Relaxed structures from a DFT study of HfCp2Me2 adsorbed on amorphous Al2O3 with 7.2 OH per nm²

They can include metastable forms and reference structures, such as a clean host or a free molecule. Learned potentials proposed many of the starting structures, and made any amorphous part.

A slab (Al36C12H30HfO61), relaxed in r2SCAN+rVV10 with the first 52 atoms held:
140
Lattice="10.3634 0 0 -0.0736 10.699 0 0 0 33" pbc="T T F"
H 0.559 4.656 5
H 9.607 0.713 5.199
H 5.632 10.403 5.731
O 0.467 5.129 5.829
O 9.748 10.666 5.761
H 9.216 6.821 6.071
O 5.081 10.394 6.52
H 5.85 3.325 6.611
H 1.074 0.032 6.696
O 8.667 6.339 6.703
O 9.895 2.857 6.856
O 7.309 9.059 6.923
O 7.394 1.112 7.008
O 5.21 2.731 7.013
O 2.407 3.369 7.13
Al 9.449 4.684 7.081
Al 1.776 5.05 7.104
O 2.843 6.349 7.106
Al 8.641 10.293 7.097
O 1.708 0.529 7.281
Al 1.059 2.227 7.485
Al 5.694 1.061 7.626
O 7.882 4.029 7.639
O 9.609 8.793 7.656
Al 5.698 9.097 7.78
Al 8.473 2.212 7.85
Al 8.071 7.673 7.858
O 3.776 9.044 8.201
Al 3.864 3.176 8.336
O 0.419 4.942 8.326
O 9.387 0.712 8.424
Al 3.141 7.388 8.432
O 4.031 1.361 8.509
O 6.329 7.542 8.528
Al 2.936 10.63 8.5
O 5.972 10.427 8.972
Al 6.879 4.149 9.114
O 0.801 2.328 9.245
O 5.134 4.168 9.174
Al 10.305 8.272 9.16
O 1.593 7.613 9.329
O 9.011 7.104 9.36
O 7.605 2.534 9.503
O 2.728 4.054 9.619
Al 0.226 0.58 9.739
O 4.096 6.629 9.674
Al 0.954 4.024 9.782
O 1.936 10.629 9.955
O 7.274 5.504 10.122
Al 5.875 6.843 10.183
O 9.971 9.604 10.252
Al 4.009 4.947 10.604
Al 5.891 10.123 10.644
Al 8.891 5.936 10.701
O 10.051 4.547 10.949
Al 8.018 1.814 11.085
Al 1.989 7.268 11.084
O 9.745 1.323 11.216
O 6.372 8.448 11.197
O 4.391 10.529 11.507
O 6.9 0.548 11.573
O 2.475 5.647 11.565
O 5.236 5.968 11.617
O 0.267 7.419 11.664
Al 2.553 10.387 11.693
O 4.518 3.566 11.761
Al 10.091 9.119 11.897
O 2.737 8.528 12.069
O 7.641 3.121 12.181
O 2.308 1.42 12.328
O 8.609 5.927 12.512
O 0.878 10.217 12.532
Al 0.4 1.195 12.714
Al 3.496 2.586 12.817
Al 6.017 3.333 12.775
Al 9.662 4.358 12.801
Al 7.065 8.51 12.879
O 8.815 8.614 12.964
Al 5.331 0.221 13.059
O 0.296 2.912 13.322
Al 2.265 5.354 13.307
Al 5.131 6.142 13.318
O 5.074 1.91 13.486
O 0.544 5.501 13.531
Al 9.959 7.034 13.463
H 1.228 3.248 13.641
O 2.63 3.735 13.79
O 6.488 7.146 13.809
O 6.623 9.998 13.794
O 6.044 4.714 13.911
O 3.496 6.558 13.872
Al 2.85 8.328 13.95
O 3.868 9.988 13.921
O 9.427 0.913 13.96
Al 7.64 5.628 14.101
O 0.984 8.031 14.178
O 8.652 4.137 14.34
Al 8.042 10.66 14.679
Al 9.17 2.516 14.861
O 8.855 6.737 14.946
H 3.85 10.108 14.89
H 0.874 8.29 15.102
O 7.624 1.573 15.374
H 8.568 7.582 15.35
H 2.484 1.965 15.69
O 3.001 8.575 15.704
H 5.081 1.328 15.816
O 8.463 9.412 15.809
H 7.082 1.856 16.117
H 1.995 4.25 16.107
O 10.184 2.587 16.258
H 6.11 3.65 16.34
H 4.265 5.647 16.34
H 3.016 7.831 16.307
C 2.995 1.52 16.53
C 4.363 1.169 16.605
H 10.281 3.462 16.638
H 9.011 9.632 16.564
C 2.416 4.622 17.029
C 3.615 5.359 17.153
C 6.072 3.552 17.432
H 6.768 2.763 17.749
C 2.399 1.211 17.777
H 6.46 4.49 17.844
C 4.613 0.648 17.895
H 1.357 1.363 18.012
Hf 3.996 3.088 18.187
H 5.569 0.315 18.272
C 1.903 4.408 18.336
C 3.841 5.605 18.528
C 3.4 0.668 18.615
H 1.002 3.869 18.587
H 4.694 6.115 18.948
C 2.78 5.028 19.256
H 3.269 0.347 19.636
C 4.58 2.871 20.338
H 2.675 5.031 20.329
H 5.302 2.057 20.462
H 5.048 3.792 20.702
H 3.744 2.654 21.012

A slab (Al36C12H30HfO61), relaxed in r2SCAN+rVV10 with the first 52 atoms held:
140
Lattice="10.3634 0 0 -0.0736 10.699 0 0 0 33" pbc="T T F"
H 0.559 4.656 5
H 9.607 0.713 5.199
H 5.632 10.403 5.731
O 0.467 5.129 5.829
O 9.748 10.666 5.761
H 9.216 6.821 6.071
O 5.081 10.394 6.52
H 5.85 3.325 6.611
H 1.074 0.032 6.696
O 8.667 6.339 6.703
O 9.895 2.857 6.856
O 7.309 9.059 6.923
O 7.394 1.112 7.008
O 5.21 2.731 7.013
O 2.407 3.369 7.13
Al 9.449 4.684 7.081
Al 1.776 5.05 7.104
O 2.843 6.349 7.106
Al 8.641 10.293 7.097
O 1.708 0.529 7.281
Al 1.059 2.227 7.485
Al 5.694 1.061 7.626
O 7.882 4.029 7.639
O 9.609 8.793 7.656
Al 5.698 9.097 7.78
Al 8.473 2.212 7.85
Al 8.071 7.673 7.858
O 3.776 9.044 8.201
Al 3.864 3.176 8.336
O 0.419 4.942 8.326
O 9.387 0.712 8.424
Al 3.141 7.388 8.432
O 4.031 1.361 8.509
O 6.329 7.542 8.528
Al 2.936 10.63 8.5
O 5.972 10.427 8.972
Al 6.879 4.149 9.114
O 0.801 2.328 9.245
O 5.134 4.168 9.174
Al 10.305 8.272 9.16
O 1.593 7.613 9.329
O 9.011 7.104 9.36
O 7.605 2.534 9.503
O 2.728 4.054 9.619
Al 0.226 0.58 9.739
O 4.096 6.629 9.674
Al 0.954 4.024 9.782
O 1.936 10.629 9.955
O 7.274 5.504 10.122
Al 5.875 6.843 10.183
O 9.971 9.604 10.252
Al 4.009 4.947 10.604
Al 5.886 10.124 10.646
Al 8.891 5.938 10.7
O 10.044 4.542 10.942
Al 8.02 1.812 11.083
Al 1.988 7.265 11.083
O 9.745 1.318 11.223
O 6.368 8.452 11.2
O 4.39 10.531 11.52
O 6.899 0.55 11.57
O 2.471 5.646 11.563
O 5.234 5.967 11.618
O 0.264 7.412 11.657
Al 2.551 10.382 11.688
O 4.526 3.56 11.756
Al 10.092 9.113 11.894
O 2.732 8.529 12.07
O 7.652 3.122 12.181
O 2.316 1.406 12.341
O 8.599 5.921 12.506
O 0.875 10.214 12.534
Al 0.404 1.193 12.72
Al 3.506 2.578 12.814
Al 6.022 3.335 12.772
Al 9.644 4.347 12.789
Al 7.064 8.517 12.884
O 8.814 8.605 12.952
Al 5.344 0.222 13.068
O 0.29 2.91 13.322
Al 2.251 5.351 13.307
Al 5.124 6.142 13.321
O 5.087 1.911 13.489
O 0.528 5.492 13.52
Al 9.951 7.027 13.46
H 1.244 3.252 13.626
O 2.609 3.725 13.757
O 6.48 7.15 13.805
O 6.646 10.015 13.802
O 6.042 4.714 13.911
O 3.486 6.55 13.868
Al 2.845 8.315 13.948
O 3.917 9.941 13.943
O 9.453 0.915 14.002
Al 7.633 5.635 14.094
O 0.977 8.026 14.172
O 8.637 4.131 14.339
Al 8.067 10.64 14.709
Al 9.192 2.525 14.862
O 8.848 6.732 14.941
H 3.948 10.023 14.913
H 0.847 8.296 15.092
H 2.748 1.291 15.263
H 8.575 7.585 15.351
O 7.692 1.564 15.456
O 2.992 8.535 15.711
O 8.471 9.35 15.79
H 6.957 1.827 16.015
H 3.784 3.643 16.021
H 1.878 4.811 16.044
H 0.083 3.88 16.113
C 3.135 1.535 16.243
O 10.281 2.93 16.195
H 0.574 0.217 16.281
H 2.931 7.753 16.262
H 9.095 9.6 16.486
C 3.668 2.775 16.647
C 1.644 4.747 17.116
C 0.282 0.548 17.286
H 9.57 0.753 17.291
H 0.744 5.355 17.289
C 3.136 0.662 17.363
H 2.732 10.335 17.35
H 2.463 5.252 17.641
Hf 1.452 2.496 17.864
C 3.961 2.69 18.028
H 0.397 10.417 17.979
C 3.65 1.375 18.46
H 4.357 3.487 18.639
H 9.233 4.025 18.931
C 10.044 3.481 19.393
H 3.773 0.989 19.46
H 9.287 1.394 19.453
C 10.075 2.099 19.658
H 1.202 5.071 19.733
C 0.917 4.035 19.808
C 0.977 1.784 20.204
C 1.713 2.991 20.315
H 1.31 0.802 20.501
H 2.712 3.092 20.709

A slab (Al36C12H30HfO61), relaxed in r2SCAN+rVV10 with the first 52 atoms held:
140
Lattice="10.3634 0 0 -0.0736 10.699 0 0 0 33" pbc="T T F"
H 0.559 4.656 5
H 9.607 0.713 5.199
H 5.632 10.403 5.731
O 0.467 5.129 5.829
O 9.748 10.666 5.761
H 9.216 6.821 6.071
O 5.081 10.394 6.52
H 5.85 3.325 6.611
H 1.074 0.032 6.696
O 8.667 6.339 6.703
O 9.895 2.857 6.856
O 7.309 9.059 6.923
O 7.394 1.112 7.008
O 5.21 2.731 7.013
O 2.407 3.369 7.13
Al 9.449 4.684 7.081
Al 1.776 5.05 7.104
O 2.843 6.349 7.106
Al 8.641 10.293 7.097
O 1.708 0.529 7.281
Al 1.059 2.227 7.485
Al 5.694 1.061 7.626
O 7.882 4.029 7.639
O 9.609 8.793 7.656
Al 5.698 9.097 7.78
Al 8.473 2.212 7.85
Al 8.071 7.673 7.858
O 3.776 9.044 8.201
Al 3.864 3.176 8.336
O 0.419 4.942 8.326
O 9.387 0.712 8.424
Al 3.141 7.388 8.432
O 4.031 1.361 8.509
O 6.329 7.542 8.528
Al 2.936 10.63 8.5
O 5.972 10.427 8.972
Al 6.879 4.149 9.114
O 0.801 2.328 9.245
O 5.134 4.168 9.174
Al 10.305 8.272 9.16
O 1.593 7.613 9.329
O 9.011 7.104 9.36
O 7.605 2.534 9.503
O 2.728 4.054 9.619
Al 0.226 0.58 9.739
O 4.096 6.629 9.674
Al 0.954 4.024 9.782
O 1.936 10.629 9.955
O 7.274 5.504 10.122
Al 5.875 6.843 10.183
O 9.971 9.604 10.252
Al 4.009 4.947 10.604
Al 5.891 10.122 10.642
Al 8.89 5.933 10.703
O 10.054 4.548 10.954
Al 8.021 1.815 11.085
Al 1.988 7.266 11.085
O 9.746 1.322 11.216
O 6.374 8.446 11.187
O 4.389 10.528 11.497
O 6.895 0.555 11.571
O 2.473 5.646 11.57
O 5.236 5.968 11.617
O 0.271 7.426 11.677
Al 2.552 10.394 11.696
O 4.513 3.566 11.756
Al 10.087 9.126 11.897
O 2.732 8.531 12.066
O 7.649 3.125 12.179
O 2.302 1.428 12.327
O 8.611 5.926 12.515
O 0.876 10.219 12.54
Al 0.393 1.197 12.722
Al 3.489 2.593 12.824
Al 6.017 3.33 12.758
Al 9.66 4.358 12.813
Al 7.061 8.5 12.867
Al 5.33 0.233 13.045
O 8.811 8.619 12.963
O 0.293 2.912 13.332
Al 2.266 5.353 13.315
Al 5.129 6.138 13.32
O 5.07 1.915 13.478
O 0.544 5.503 13.542
Al 9.963 7.04 13.468
H 1.213 3.243 13.669
O 2.645 3.744 13.813
O 6.488 7.141 13.802
O 6.597 9.979 13.773
O 9.398 0.912 13.947
O 6.047 4.708 13.899
O 3.496 6.57 13.867
Al 2.837 8.331 13.935
O 3.84 10.018 13.895
Al 7.637 5.635 14.105
O 0.992 8.034 14.206
O 8.643 4.137 14.356
Al 8.014 10.647 14.654
Al 9.112 2.496 14.867
O 8.855 6.745 14.946
H 3.766 10.148 14.857
H 0.917 8.148 15.164
O 7.545 1.556 15.314
H 8.563 7.59 15.35
H 5.083 3.546 15.607
O 2.961 8.55 15.712
O 8.427 9.405 15.791
H 6.859 1.792 15.95
H 4.573 6.137 16.201
H 3.714 8.153 16.157
O 10.108 2.468 16.27
H 2.866 2.235 16.363
H 1.515 4.5 16.369
C 4.933 3.041 16.547
H 8.924 9.637 16.576
H 10.185 3.275 16.779
C 3.766 2.358 16.95
H 6.056 5.857 17.128
C 4.98 6.048 17.216
H 2.264 6.929 17.227
C 1.649 4.797 17.401
C 5.854 3.011 17.629
H 6.822 3.492 17.657
H 4.857 7.022 17.707
C 2.052 6.075 17.855
C 3.958 1.918 18.285
Hf 3.901 4.429 18.352
H 1.162 2.931 18.522
C 1.467 3.966 18.54
C 5.252 2.308 18.696
H 3.245 1.366 18.878
C 2.147 6.027 19.261
H 5.691 2.13 19.665
C 1.782 4.727 19.686
H 2.465 6.833 19.903
H 5.948 4.689 20.266
C 4.859 4.785 20.343
H 1.771 4.375 20.706
H 4.64 5.795 20.704
H 4.537 4.093 21.13

A slab (Al36C12H30HfO61), relaxed in r2SCAN+rVV10 with the first 52 atoms held:
140
Lattice="10.3634 0 0 -0.0736 10.699 0 0 0 33" pbc="T T F"
H 0.559 4.656 5
H 9.607 0.713 5.199
H 5.632 10.403 5.731
O 0.467 5.129 5.829
O 9.748 10.666 5.761
H 9.216 6.821 6.071
O 5.081 10.394 6.52
H 5.85 3.325 6.611
H 1.074 0.032 6.696
O 8.667 6.339 6.703
O 9.895 2.857 6.856
O 7.309 9.059 6.923
O 7.394 1.112 7.008
O 5.21 2.731 7.013
O 2.407 3.369 7.13
Al 9.449 4.684 7.081
Al 1.776 5.05 7.104
O 2.843 6.349 7.106
Al 8.641 10.293 7.097
O 1.708 0.529 7.281
Al 1.059 2.227 7.485
Al 5.694 1.061 7.626
O 7.882 4.029 7.639
O 9.609 8.793 7.656
Al 5.698 9.097 7.78
Al 8.473 2.212 7.85
Al 8.071 7.673 7.858
O 3.776 9.044 8.201
Al 3.864 3.176 8.336
O 0.419 4.942 8.326
O 9.387 0.712 8.424
Al 3.141 7.388 8.432
O 4.031 1.361 8.509
O 6.329 7.542 8.528
Al 2.936 10.63 8.5
O 5.972 10.427 8.972
Al 6.879 4.149 9.114
O 0.801 2.328 9.245
O 5.134 4.168 9.174
Al 10.305 8.272 9.16
O 1.593 7.613 9.329
O 9.011 7.104 9.36
O 7.605 2.534 9.503
O 2.728 4.054 9.619
Al 0.226 0.58 9.739
O 4.096 6.629 9.674
Al 0.954 4.024 9.782
O 1.936 10.629 9.955
O 7.274 5.504 10.122
Al 5.875 6.843 10.183
O 9.971 9.604 10.252
Al 4.009 4.947 10.604
Al 5.887 10.118 10.641
Al 8.891 5.936 10.7
O 10.05 4.549 10.947
Al 8.014 1.815 11.087
Al 1.986 7.266 11.082
O 9.74 1.321 11.214
O 6.375 8.448 11.195
O 4.389 10.529 11.499
O 6.888 0.55 11.575
O 2.473 5.648 11.565
O 5.234 5.973 11.62
O 0.264 7.418 11.66
Al 2.553 10.393 11.689
O 4.512 3.572 11.771
Al 10.093 9.12 11.897
O 2.731 8.531 12.065
O 7.639 3.124 12.18
O 2.316 1.416 12.343
O 8.607 5.926 12.511
O 0.875 10.223 12.535
Al 0.393 1.201 12.717
Al 3.5 2.585 12.839
Al 6.015 3.335 12.78
Al 9.662 4.357 12.802
Al 7.065 8.508 12.879
Al 5.356 0.231 13.038
O 8.816 8.612 12.964
O 0.3 2.918 13.305
Al 2.262 5.348 13.305
Al 5.127 6.139 13.324
O 5.085 1.907 13.481
O 0.543 5.507 13.531
Al 9.956 7.035 13.459
H 1.23 3.247 13.641
O 2.627 3.737 13.802
O 6.485 7.146 13.809
O 6.631 9.995 13.792
O 6.045 4.715 13.916
O 3.488 6.558 13.875
Al 2.85 8.326 13.935
O 3.906 9.95 13.906
O 9.412 0.923 13.956
Al 7.638 5.63 14.097
O 0.981 8.041 14.174
O 8.65 4.137 14.343
Al 8.041 10.658 14.684
Al 9.147 2.516 14.875
O 8.854 6.737 14.944
H 3.953 10.081 14.866
H 0.818 8.367 15.068
O 7.617 1.56 15.397
H 8.575 7.583 15.353
H 2.744 1.163 15.674
O 3.007 8.55 15.708
O 8.504 9.408 15.797
H 6.906 1.773 16.013
O 10.205 2.535 16.233
H 2.945 7.75 16.232
C 3.585 1.413 16.306
H 3.522 3.628 16.304
H 0.26 3.358 16.484
C 3.993 2.72 16.646
H 8.906 9.639 16.637
H 0.878 0.277 16.95
H 4.319 10.114 16.9
C 4.461 0.493 16.951
C 5.103 2.62 17.511
C 5.398 1.247 17.696
C 1.121 0.234 18.001
H 5.607 3.444 17.994
H 2.466 9.226 18.148
H 1.644 3.997 18.232
H 6.169 0.845 18.337
C 1.929 10.022 18.64
Hf 3.092 1.564 18.726
H 10.323 1.948 18.788
C 0.631 1.127 18.981
C 2.331 3.654 19.014
H 3.164 4.365 19.038
H 1.792 3.738 19.963
C 1.982 10.359 20.011
C 1.215 0.777 20.218
C 4.398 1.513 20.543
H 5.153 2.305 20.501
H 4.936 0.572 20.699
H 2.579 9.868 20.763
H 1.072 1.294 21.155
H 3.79 1.68 21.44

The free adsorbate (C12H16Hf), relaxed in r2SCAN+rVV10:
29
C12H16Hf
Hf 0.115 0.011 0.057
C -0.47 -2.395 0.55
C -1.489 -1.87 -0.274
C -0.923 -1.595 -1.546
C 0.443 -1.951 -1.499
C 0.723 -2.436 -0.203
H -0.576 -2.686 1.583
H -2.52 -1.723 0.007
H -1.447 -1.201 -2.403
H 1.156 -1.844 -2.301
H 1.69 -2.748 0.16
C -1.387 1.6 -1.143
C -2.008 1.321 0.102
C -1.207 1.88 1.122
C -0.092 2.495 0.513
C -0.207 2.332 -0.884
H -1.761 1.321 -2.115
H -2.937 0.791 0.244
H -1.397 1.823 2.182
H 0.725 2.975 1.028
H 0.5 2.678 -1.621
C 2.15 0.448 -0.775
H 2.837 -0.378 -0.56
H 2.563 1.354 -0.318
H 2.175 0.603 -1.86
C 0.741 -0.177 2.2
H -0.075 -0.407 2.895
H 1.197 0.755 2.549
H 1.483 -0.975 2.313
